Relaxed structures from a DFT study of Sc on Hf's site next to interstitial H in HfZrO4 (Pc); polar orthorhombic phase, Hf and Zr in alternate (001) planes

They can include metastable forms, forms that only their symmetry keeps from distorting, and reference structures, such as a clean host or a free molecule. Many lattices were held, and may come from another functional. Learned potentials proposed many of the starting structures, and made any amorphous part.

A supercell with the defect (1 H, 15 Hf, 64 O, 1 Sc and 16 Zr atoms, charge -2), relaxed in r2SCAN:
97
Lattice="10.5309 0 -0.0159 -0.0154 5.0511 10.1562 5.2654 -10.1022 -0.008" pbc="T T T"
Hf 8.094 -6.209 0.012
Hf 13.353 -6.223 -0.013
Hf 5.482 -3.872 0.038
Hf 2.826 -1.191 -0.004
O 11.969 -5.239 1.233
O 1.436 -0.178 1.239
O 6.7 -0.19 1.234
O 9.324 0.203 1.239
O 6.74 -5.211 1.289
O 4.075 -4.863 1.269
O 9.375 -4.863 1.27
O 4.068 0.182 1.252
O 8.573 -2.163 1.63
O 11.256 -2.865 1.709
O 11.223 -7.956 1.822
O 5.946 -7.932 1.811
O 8.596 -7.248 1.795
O 13.851 -7.207 1.823
O 3.33 -2.173 1.813
O 5.978 -2.882 1.866
Zr 5.132 -6.214 2.549
Zr 12.973 -3.869 2.534
Zr 5.12 -1.178 2.532
Zr 10.344 -1.225 2.467
Zr 2.467 1.172 2.525
Zr 7.743 1.172 2.531
Zr 10.371 -6.24 2.561
Zr 7.853 -3.75 2.672
O 11.758 -5.252 3.79
O 6.458 -5.213 3.838
O 9.047 -5.035 3.783
O 3.84 -4.855 3.815
O 1.203 -0.222 3.795
O 6.502 -0.191 3.786
O 9.16 0.144 3.811
O 3.843 0.177 3.808
O 9.52 -2.523 3.902
O 7.146 -7.93 4.339
O 12.379 -2.822 4.325
O 9.797 -7.299 4.38
O 15.065 -7.243 4.368
O 4.512 -2.186 4.369
O 7.185 2.171 4.369
O 7.122 -2.84 4.468
Hf 8.04 -6.254 5.079
Hf 13.302 -6.211 5.054
Hf 5.405 -3.874 5.082
Sc 10.688 -3.853 5.089
Hf 2.781 -1.175 5.062
Hf 8.224 -1.215 5.135
Hf 5.451 1.129 5.064
Hf 10.685 1.14 5.061
H 10.156 -1.378 5.583
O 6.643 -5.255 6.334
O 11.913 -5.263 6.319
O 9.256 -4.846 6.327
O 14.537 -4.841 6.305
O 6.663 -0.231 6.324
O 11.971 -0.135 6.318
O 4.048 0.193 6.335
O 9.2 0.406 6.386
O 5.897 -2.927 6.947
O 3.295 -2.145 6.894
O 0.684 2.18 6.885
O 5.922 2.157 6.877
O 3.309 2.894 6.912
O 8.527 2.962 6.929
O 11.212 -2.928 6.988
O 8.509 -2.133 6.979
Zr 10.338 -1.165 7.52
Zr 10.356 -6.204 7.57
Zr 15.609 -6.234 7.572
Zr 7.712 -3.899 7.613
Zr 12.966 -3.862 7.581
Zr 5.105 -1.176 7.61
Zr 2.481 1.183 7.626
Zr 7.691 1.203 7.609
O 6.489 -5.248 8.882
O 11.737 -5.227 8.866
O 9.113 -4.868 8.886
O 14.401 -4.828 8.861
O 6.482 -0.181 8.905
O 11.759 -0.203 8.856
O 3.863 0.195 8.9
O 9.108 0.195 8.9
O 9.808 -2.183 9.447
O 1.911 2.182 9.43
O 7.146 2.215 9.426
O 9.809 2.863 9.391
O 7.173 -2.86 9.461
O 12.467 -2.881 9.482
O 4.549 -2.17 9.461
O 4.548 2.86 9.457
Hf 5.441 -3.87 10.136
Hf 10.696 -3.855 10.137
Hf 10.691 1.15 10.106
Hf 8.059 3.907 10.079

A supercell with the defect (1 H, 15 Hf, 64 O, 1 Sc and 16 Zr atoms, charge -2), relaxed in HSE06:
97
Lattice="10.5309 0 -0.0159 -0.0154 5.0511 10.1562 5.2654 -10.1022 -0.008" pbc="T T T"
Hf 5.455 -8.917 -0.009
Hf 10.712 -8.9 -0.01
Hf 8.094 -6.215 0.023
Hf 13.355 -6.229 -0.003
Hf 5.486 -3.865 0.048
Hf 2.826 -1.198 0.006
O 11.988 -5.223 1.237
O 1.45 -0.166 1.245
O 6.715 -0.176 1.242
O 6.756 -5.196 1.295
O 4.094 -4.877 1.274
O 9.394 -4.881 1.273
O 4.082 0.17 1.259
O 9.339 0.188 1.252
O 8.588 -2.18 1.626
O 11.264 -2.851 1.702
O 5.959 -7.914 1.799
O 11.236 -7.937 1.808
O 8.608 -7.264 1.783
O 13.864 -7.223 1.81
O 3.341 -2.19 1.799
O 5.989 -2.861 1.852
Zr 12.972 -3.866 2.542
Zr 5.114 -1.178 2.542
Zr 10.342 -1.233 2.485
Zr 2.462 1.176 2.534
Zr 7.738 1.176 2.541
Zr 5.129 -6.216 2.56
Zr 10.369 -6.242 2.572
Zr 7.848 -3.746 2.68
O 6.44 -5.199 3.843
O 11.745 -5.241 3.792
O 9.025 -5.048 3.778
O 3.824 -4.865 3.818
O 1.187 -0.207 3.796
O 6.473 -0.166 3.781
O 9.142 0.134 3.819
O 3.822 0.165 3.81
O 9.517 -2.529 3.908
O 7.136 -7.919 4.325
O 12.441 -7.917 4.347
O 12.371 -2.809 4.306
O 9.789 -7.308 4.364
O 15.057 -7.253 4.352
O 7.112 -2.824 4.446
O 4.502 -2.196 4.353
Hf 8.038 -6.258 5.088
Hf 13.301 -6.214 5.063
Hf 5.404 -3.864 5.092
Sc 10.695 -3.85 5.104
Hf 2.778 -1.18 5.07
Hf 8.225 -1.22 5.148
Hf 5.447 1.138 5.075
Hf 10.68 1.143 5.07
H 10.16 -1.366 5.582
O 11.925 -5.252 6.329
O 6.654 -5.244 6.342
O 9.267 -4.862 6.333
O 14.55 -4.85 6.313
O 6.675 -0.218 6.33
O 11.978 -0.126 6.323
O 4.058 0.182 6.341
O 9.208 0.397 6.403
O 5.912 -2.908 6.933
O 3.309 -2.161 6.879
O 0.694 2.195 6.871
O 5.938 2.172 6.868
O 3.322 2.875 6.9
O 8.54 2.949 6.915
O 11.232 -2.913 6.973
O 8.525 -2.156 6.964
Zr 10.336 -1.171 7.525
Zr 10.354 -6.208 7.581
Zr 15.608 -6.237 7.581
Zr 7.709 -3.9 7.625
Zr 12.967 -3.86 7.592
Zr 5.103 -1.175 7.619
Zr 2.475 1.183 7.635
Zr 7.696 1.206 7.617
O 6.473 -5.235 8.884
O 11.724 -5.216 8.87
O 9.097 -4.884 8.888
O 14.386 -4.843 8.867
O 6.467 -0.168 8.906
O 11.741 -0.19 8.855
O 3.844 0.18 8.9
O 9.093 0.182 8.906
O 7.165 -2.852 9.447
O 4.542 -2.183 9.443
O 9.8 -2.197 9.429
O 1.903 2.193 9.414
O 7.142 2.226 9.415
O 4.541 2.849 9.442
O 9.802 2.851 9.375
O 12.46 -2.87 9.467
Hf 10.688 1.152 10.114
Hf 8.058 3.901 10.093

A supercell with the defect (1 H, 15 Hf, 64 O, 1 Sc and 16 Zr atoms, charge -2), relaxed in PBEsol:
97
Lattice="10.5309 0 -0.0159 -0.0154 5.0511 10.1562 5.2654 -10.1022 -0.008" pbc="T T T"
Hf 8.094 -6.209 0.013
Hf 13.354 -6.223 -0.014
Hf 5.481 -3.871 0.04
Hf 2.827 -1.191 -0.004
O 11.968 -5.239 1.242
O 1.435 -0.178 1.246
O 6.7 -0.189 1.242
O 9.323 0.202 1.245
O 6.741 -5.209 1.299
O 4.075 -4.865 1.278
O 9.375 -4.865 1.277
O 4.067 0.181 1.261
O 8.576 -2.166 1.632
O 11.258 -2.864 1.711
O 11.228 -7.95 1.817
O 5.953 -7.928 1.806
O 8.602 -7.253 1.792
O 13.856 -7.212 1.819
O 3.335 -2.178 1.81
O 5.981 -2.878 1.864
Zr 5.129 -6.217 2.549
Zr 12.97 -3.871 2.534
Zr 5.117 -1.177 2.532
Zr 10.338 -1.225 2.466
Zr 2.465 1.171 2.526
Zr 7.738 1.172 2.53
Zr 10.369 -6.238 2.561
Zr 7.849 -3.751 2.673
O 11.756 -5.253 3.796
O 6.458 -5.217 3.843
O 9.049 -5.03 3.788
O 3.839 -4.857 3.819
O 1.202 -0.227 3.797
O 6.5 -0.192 3.791
O 9.157 0.147 3.81
O 3.841 0.176 3.813
O 9.522 -2.519 3.908
O 7.145 -7.937 4.335
O 12.38 -2.828 4.319
O 9.795 -7.298 4.372
O 15.066 -7.246 4.363
O 4.513 -2.186 4.363
O 7.183 2.169 4.362
O 7.121 -2.841 4.458
Hf 8.04 -6.257 5.078
Hf 13.305 -6.213 5.054
Hf 5.405 -3.875 5.082
Sc 10.693 -3.856 5.089
Hf 2.781 -1.179 5.062
Hf 8.224 -1.213 5.132
Hf 5.449 1.129 5.063
Hf 10.684 1.128 5.062
H 10.171 -1.349 5.563
O 6.643 -5.255 6.341
O 11.912 -5.262 6.328
O 9.258 -4.85 6.334
O 14.537 -4.843 6.314
O 6.66 -0.23 6.335
O 11.972 -0.135 6.328
O 4.046 0.193 6.343
O 9.196 0.406 6.398
O 5.905 -2.921 6.941
O 3.303 -2.15 6.891
O 0.686 2.181 6.885
O 5.925 2.163 6.872
O 3.313 2.89 6.909
O 8.53 2.957 6.928
O 11.219 -2.916 6.968
O 8.523 -2.143 6.964
Zr 10.334 -1.157 7.519
Zr 10.353 -6.201 7.57
Zr 15.604 -6.235 7.572
Zr 7.709 -3.902 7.61
Zr 12.959 -3.862 7.58
Zr 5.102 -1.175 7.61
Zr 2.478 1.184 7.627
Zr 7.682 1.202 7.611
O 6.488 -5.248 8.884
O 11.733 -5.224 8.87
O 9.11 -4.867 8.89
O 14.399 -4.826 8.863
O 6.479 -0.181 8.911
O 11.756 -0.203 8.86
O 3.86 0.195 8.905
O 9.105 0.196 8.903
O 9.806 -2.182 9.435
O 1.91 2.18 9.428
O 7.145 2.215 9.423
O 4.548 2.862 9.45
O 9.809 2.866 9.39
O 7.174 -2.861 9.451
O 12.464 -2.881 9.471
O 4.548 -2.169 9.455
Hf 5.443 -3.87 10.133
Hf 10.694 -3.852 10.137
Hf 10.69 1.15 10.106
Hf 8.059 3.909 10.079

A supercell with the defect (1 H, 15 Hf, 64 O, 1 Sc and 16 Zr atoms, charge -2), relaxed in RPBE:
97
Lattice="10.5309 0 -0.0159 -0.0154 5.0511 10.1562 5.2654 -10.1022 -0.008" pbc="T T T"
Hf 8.092 -6.206 0.004
Hf 5.479 -3.874 0.031
O 11.947 -5.256 1.233
O 1.419 -0.191 1.236
O 6.682 -0.205 1.229
O 4.051 0.195 1.249
O 9.306 0.218 1.231
O 6.722 -5.225 1.289
O 4.054 -4.849 1.268
O 9.354 -4.846 1.272
O 8.56 -2.151 1.638
O 11.251 -2.874 1.722
O 11.211 -7.971 1.842
O 5.935 -7.944 1.83
O 8.584 -7.237 1.815
O 13.839 -7.197 1.844
O 3.322 -2.163 1.833
O 5.969 -2.897 1.89
Zr 5.128 -6.211 2.537
Zr 12.969 -3.874 2.525
Zr 5.118 -1.175 2.521
Zr 10.339 -1.218 2.451
Zr 2.463 1.167 2.515
Zr 7.738 1.166 2.518
Zr 10.368 -6.237 2.55
Zr 7.854 -3.752 2.663
O 11.767 -5.267 3.782
O 6.474 -5.232 3.828
O 9.068 -5.017 3.786
O 3.852 -4.842 3.806
O 1.212 -0.246 3.787
O 6.523 -0.219 3.782
O 3.856 0.189 3.798
O 9.171 0.157 3.796
O 9.534 -2.512 3.901
O 12.394 -2.85 4.344
O 9.816 -7.28 4.394
O 15.086 -7.223 4.385
O 4.532 -2.167 4.385
O 1.902 2.146 4.361
O 7.204 2.147 4.381
O 7.142 -2.865 4.486
Hf 13.303 -6.212 5.043
Hf 8.043 -6.255 5.069
Hf 5.406 -3.879 5.071
Sc 10.682 -3.856 5.076
Hf 2.781 -1.179 5.054
Hf 8.227 -1.213 5.125
Hf 5.453 1.123 5.052
Hf 10.687 1.134 5.052
H 10.162 -1.373 5.577
O 6.63 -5.267 6.33
O 11.896 -5.272 6.31
O 9.245 -4.832 6.322
O 14.522 -4.831 6.3
O 6.649 -0.244 6.324
O 11.962 -0.145 6.32
O 4.034 0.205 6.332
O 9.188 0.415 6.377
O 3.284 -2.134 6.916
O 5.909 2.148 6.892
O 0.674 2.166 6.907
O 3.297 2.908 6.932
O 5.886 -2.937 6.966
O 11.196 -2.934 6.995
O 8.502 -2.121 6.993
O 8.514 2.972 6.951
Zr 10.336 -1.159 7.514
Zr 10.353 -6.199 7.559
Zr 15.607 -6.232 7.561
Zr 7.71 -3.9 7.598
Zr 12.96 -3.865 7.566
Zr 5.101 -1.172 7.6
Zr 2.479 1.18 7.617
Zr 7.682 1.202 7.602
O 14.412 -4.809 8.846
O 11.771 -0.22 8.849
O 6.501 -5.264 8.872
O 11.744 -5.239 8.854
O 9.123 -4.851 8.876
O 6.491 -0.196 8.898
O 3.876 0.212 8.894
O 9.117 0.21 8.888
O 1.929 2.16 9.446
O 7.161 2.195 9.438
O 9.828 2.885 9.405
O 7.192 -2.88 9.473
O 12.482 -2.901 9.492
O 9.824 -2.16 9.464
O 4.566 -2.147 9.478
O 4.567 2.882 9.471
Hf 5.442 -3.87 10.123
Hf 10.693 -3.856 10.127
Hf 13.335 -1.171 10.134
Hf 10.691 1.149 10.098
Hf 2.811 3.862 10.142
Hf 8.06 3.911 10.063
